Relaxed surfaces of LiBiSnTe3 (Imm2)

Miller indices refer to the conventional cell with roughly a = 4.4 Å, b = 6.2 Å, c = 13.2 Å. A slab's termination, or an adsorbate's site, needn't be the most stable one. Unless it was free, the lattice is the bulk crystal's, which may come from another functional.

A (010) slab (5 Bi, 5 Li, 5 Sn and 15 Te atoms), relaxed in r2SCAN+rVV10:
30
Lattice="4.4064 0 0 0 13.2282 0 0 0 26.9039" pbc="T T F"
Te 2.203 2.118 7.249
Sn 0 4.295 7.324
Te 2.203 6.684 7.281
Bi 0 8.835 7.303
Te 2.203 11.136 7.318
Li 0 13.166 7.672
Bi 2.203 2.19 10.253
Te 0 4.513 10.278
Li 2.203 6.592 10.283
Te 0 8.775 10.285
Sn 2.203 10.954 10.282
Te 0 0.035 10.519
Li 0 0.078 13.452
Te 2.203 2.237 13.452
Sn 0 4.353 13.452
Te 2.203 6.697 13.452
Bi 0 8.898 13.452
Te 2.203 11.101 13.452
Te 0 0.035 16.385
Te 0 4.513 16.625
Li 2.203 6.592 16.621
Te 0 8.775 16.618
Sn 2.203 10.954 16.622
Bi 2.203 2.19 16.65
Li 0 13.166 19.232
Sn 0 4.295 19.58
Te 2.203 6.684 19.622
Bi 0 8.835 19.601
Te 2.203 11.136 19.586
Te 2.203 2.118 19.655

A (103) slab (5 Bi, 5 Li, 5 Sn and 15 Te atoms), relaxed in r2SCAN+rVV10 with the first 6 atoms held:
30
Lattice="6.222 0 0 -3.111 9.3506 0 0 0 27.0333" pbc="T T F"
Bi 3.111 3.113 13.511
Li 0 6.243 13.524
Te 3.111 6.215 13.496
Te 0 9.299 13.464
Sn 0 0.055 13.57
Te 0 3.16 13.558
Te 0 3.093 7.241
Te 3.111 0.03 7.269
Te 3.111 6.116 7.26
Li 3.111 3.168 7.437
Sn 0 6.427 7.434
Bi 0 0.164 7.467
Li 3.111 0.003 10.263
Sn 0 3.175 10.273
Bi 3.111 6.186 10.279
Te 3.111 3.039 10.432
Te 0 6.277 10.409
Te 3.111 9.315 10.389
Te 0 0.042 16.622
Te 0 6.161 16.594
Bi 3.111 0.024 16.747
Te 3.111 3.106 16.693
Sn 3.111 6.312 16.698
Li 0 3.075 16.763
Bi 0 6.035 19.535
Sn 3.111 3.054 19.634
Li 3.111 9.24 19.56
Te 0 3.067 19.79
Te 3.111 6.29 19.756
Te 0 9.324 19.755

A (011) slab (6 Bi, 6 Li, 6 Sn and 18 Te atoms), relaxed in r2SCAN+rVV10 with the first 18 atoms held:
36
Lattice="7.6341 0 0 -2.5434 8.4379 0 0 0 31.3508" pbc="T T F"
Te 3.768 3.437 11.942
Te 2.496 7.656 11.942
Li 2.535 0.764 12.86
Li 1.263 4.983 12.86
Te 0.063 2.32 13.762
Te -1.209 6.539 13.762
Bi 5.093 3.836 14.729
Bi 3.821 8.055 14.729
Te 3.837 1.157 15.659
Te 2.565 5.375 15.659
Sn 1.201 2.663 16.641
Sn -0.071 6.882 16.641
Te 6.303 4.201 17.573
Te 5.032 8.42 17.573
Li 5.071 1.528 18.491
Li 3.799 5.747 18.491
Te 2.598 3.084 19.393
Te 1.327 7.303 19.393
Li 4.827 8.377 7.995
Te 5.172 1.568 8.097
Te 3.909 5.779 8.116
Bi 1.591 7.406 9.097
Bi 2.561 3.164 9.273
Te 1.374 0.424 10.099
Te 0.081 4.638 10.106
Sn 6.414 1.995 10.89
Sn 5.051 6.136 10.981
Bi 1.224 0.388 20.453
Bi -0.057 4.538 20.512
Te 6.302 1.897 21.226
Te 5.034 6.113 21.241
Sn 3.636 3.341 22.136
Sn 2.228 7.587 22.203
Te 2.418 0.735 23.226
Te 1.161 4.942 23.233
Li -1.031 6.582 23.401

A (105) slab (5 Bi, 5 Li, 5 Sn and 15 Te atoms), relaxed in r2SCAN+rVV10 with the first 10 atoms held:
30
Lattice="6.222 0 0 -3.111 12.8491 0 0 0 25.1179" pbc="T T F"
Te 3.111 6.789 11.05
Li 0 6.81 11.083
Te 0 9.79 11.766
Sn 3.111 9.867 11.895
Te 0 0.033 12.637
Bi 0 12.848 12.58
Te 3.111 3.012 13.318
Li 0 3.032 13.351
Te 0 6.012 14.035
Sn 3.111 6.089 14.163
Te 3.11 4.534 7.253
Sn 0.002 4.734 7.535
Te -0.001 7.576 8.059
Bi 3.109 7.595 8.256
Te 3.111 10.578 8.804
Li 0 10.482 9.015
Te 3.111 0.718 9.473
Sn -0.001 0.623 9.731
Bi 3.11 3.703 10.098
Te -0.001 3.852 10.373
Bi -0.002 9.148 15.003
Te 3.11 9.111 14.955
Te -0.001 12.096 15.586
Li 3.11 12.307 15.557
Sn 3.105 2.338 16.164
Te -0.001 2.245 16.336
Bi -0.003 5.368 16.897
Te 3.11 5.307 17.086
Li 3.107 8.12 17.589
Te -0.009 8.279 17.868
